Relaxed surfaces of WO3 (P63)

Miller indices refer to the conventional cell with roughly a = 7.3 Å, c = 7.6 Å. A slab's termination, or an adsorbate's site, needn't be the most stable one. Unless it was free, the lattice is the bulk crystal's, which may come from another functional.

A (10-10) slab (36 O and 12 W atoms), relaxed in r2SCAN with the first 12 atoms held:
48
Lattice="7.3715 0 0 0 7.6245 0 0 0 27.4771" pbc="T T F"
O 1.322 2.057 12.407
O 6.021 2.057 12.358
O 1.355 5.612 12.356
O 6.048 5.612 12.412
O 0.023 0.043 13.55
W 0.218 5.905 13.723
W 7.153 2.093 13.754
O 7.349 3.855 13.927
O 1.323 1.8 15.065
O 6.016 1.8 15.121
O 1.351 5.87 15.119
O 6.049 5.87 15.07
O 3.68 4.004 6.619
W 3.665 3.914 8.297
O 5.016 2.517 8.686
O 2.429 2.607 8.767
O 2.384 5.337 8.805
O 4.919 5.216 8.947
O 0.051 2.17 10.082
O 7.361 5.556 10.11
O 1.676 0.065 10.328
O 5.722 0.044 10.398
W 5.631 2.133 10.388
W 1.718 5.908 10.425
W 1.988 2.166 10.718
W 5.403 5.907 10.717
O 5.326 3.81 10.848
O 3.723 1.669 10.927
O 2.199 3.916 10.866
O 3.657 6.071 11.095
O 3.714 2.259 16.382
O 3.648 5.481 16.55
O 5.173 0.103 16.612
O 2.045 7.623 16.63
W 1.969 2.095 16.76
W 5.384 5.978 16.759
W 5.653 2.096 17.052
O 1.65 3.856 17.079
O 5.695 3.877 17.149
W 1.74 5.945 17.089
O 0.011 1.744 17.367
O 7.32 5.982 17.395
O 2.453 1.404 18.531
O 4.987 1.524 18.672
O 4.943 6.419 18.71
O 2.355 6.329 18.791
W 3.706 0.101 19.18
O 3.692 0.192 20.858

A (10-10) slab (36 O and 12 W atoms), relaxed in r2SCAN with the first 20 atoms held:
48
Lattice="7.3715 0 0 0 7.6245 0 0 0 26.1811" pbc="T T F"
O 3.714 2.057 11.465
O 3.654 5.612 11.462
W 1.939 2.093 11.748
O 1.691 3.855 11.831
W 5.406 5.905 11.763
O 5.703 3.855 11.87
O 5.354 0.043 12.019
O 1.995 0.043 12.058
W 5.651 2.093 12.126
W 1.747 5.905 12.141
O 0.032 1.8 12.427
O 7.343 5.87 12.424
O 2.335 2.057 13.756
O 5.008 2.057 13.805
O 2.363 5.612 13.81
O 5.041 5.612 13.754
O 3.708 0.043 14.948
W 3.904 5.905 15.121
W 3.468 2.093 15.152
O 3.663 3.855 15.325
O 1.055 1.942 7.308
O 6.297 5.636 7.327
O 5.762 1.962 7.584
O 1.594 5.646 7.574
W 7.2 1.889 8.55
W 0.165 5.671 8.556
O 0.005 7.605 8.791
O 7.368 3.79 8.966
O 1.372 1.829 10.108
O 6.009 5.844 10.116
O 6.016 1.8 10.295
O 1.358 5.808 10.296
O 2.211 1.848 16.611
O 2.366 5.869 16.562
O 5.128 5.835 16.702
O 5.04 1.865 16.781
O 1.841 3.856 18.348
W 1.915 5.766 18.259
W 1.827 1.939 18.376
W 5.473 5.765 18.447
O 1.813 0.028 18.499
W 5.391 1.935 18.469
O 0.003 5.741 18.557
O 7.337 1.953 18.731
O 5.477 3.863 18.743
O 5.488 0.018 18.845
O 3.568 1.958 19.146
O 3.609 5.744 19.073

A (11-20) slab (54 O and 18 W atoms), relaxed in r2SCAN:
72
Lattice="7.6245 0 0 0 12.7679 0 0 0 25.8618" pbc="T T F"
O 7.573 12.766 6.677
O 5.628 3.672 7.261
O 5.626 9.093 7.262
W 7.477 12.765 8.355
O 6.301 1.377 8.735
O 6.299 11.386 8.735
O 1.315 1.315 8.843
O 1.313 11.446 8.843
W 5.871 3.343 8.898
W 5.871 9.423 8.898
O 3.652 2.915 8.968
O 0.09 3.533 9.026
O 0.088 9.229 9.024
O 3.651 9.849 8.97
W 1.931 2.945 9.461
W 1.931 9.816 9.463
O 5.54 4.99 9.681
O 5.538 7.773 9.683
O 2.055 4.947 9.752
O 2.053 7.818 9.757
O 7.622 6.382 10.817
W 2.058 6.379 10.902
O 5.626 2.641 10.989
O 5.628 10.123 10.989
W 5.86 6.385 11.109
O 1.959 2.61 11.161
O 3.806 6.382 11.209
O 1.957 10.156 11.163
O 5.814 4.985 12.306
O 5.816 7.78 12.306
O 1.769 5.019 12.383
O 1.77 7.745 12.388
W 5.83 3.012 12.693
W 5.83 9.76 12.695
O 7.62 3.05 12.862
O 7.621 9.718 12.863
O 3.808 3.334 13
O 3.808 9.434 12.999
W 2.017 3.372 13.169
W 2.018 9.391 13.167
O 5.581 1.365 13.478
O 5.582 11.407 13.474
O 2.002 1.398 13.556
O 2.004 11.372 13.556
O 7.618 0.002 14.653
O 5.771 3.774 14.7
O 5.769 8.996 14.698
W 2.047 12.766 14.752
O 1.814 3.743 14.872
O 1.815 9.029 14.873
O 3.809 0.002 15.045
W 5.871 0.005 14.96
O 5.868 1.437 16.109
O 5.866 11.334 16.105
O 1.728 1.394 16.181
O 1.726 11.379 16.179
W 5.744 3.438 16.401
W 5.743 9.336 16.399
O 3.902 2.851 16.836
O 3.9 9.923 16.837
O 7.465 3.469 16.894
O 7.463 9.303 16.891
W 2.058 3.041 16.964
O 5.128 5.069 17.019
O 5.125 7.706 17.018
W 2.059 9.729 16.964
O 2.489 5.007 17.126
O 2.487 7.766 17.127
W 3.664 6.386 17.507
O 1.816 2.712 18.601
O 1.814 10.059 18.6
O 3.761 6.386 19.185
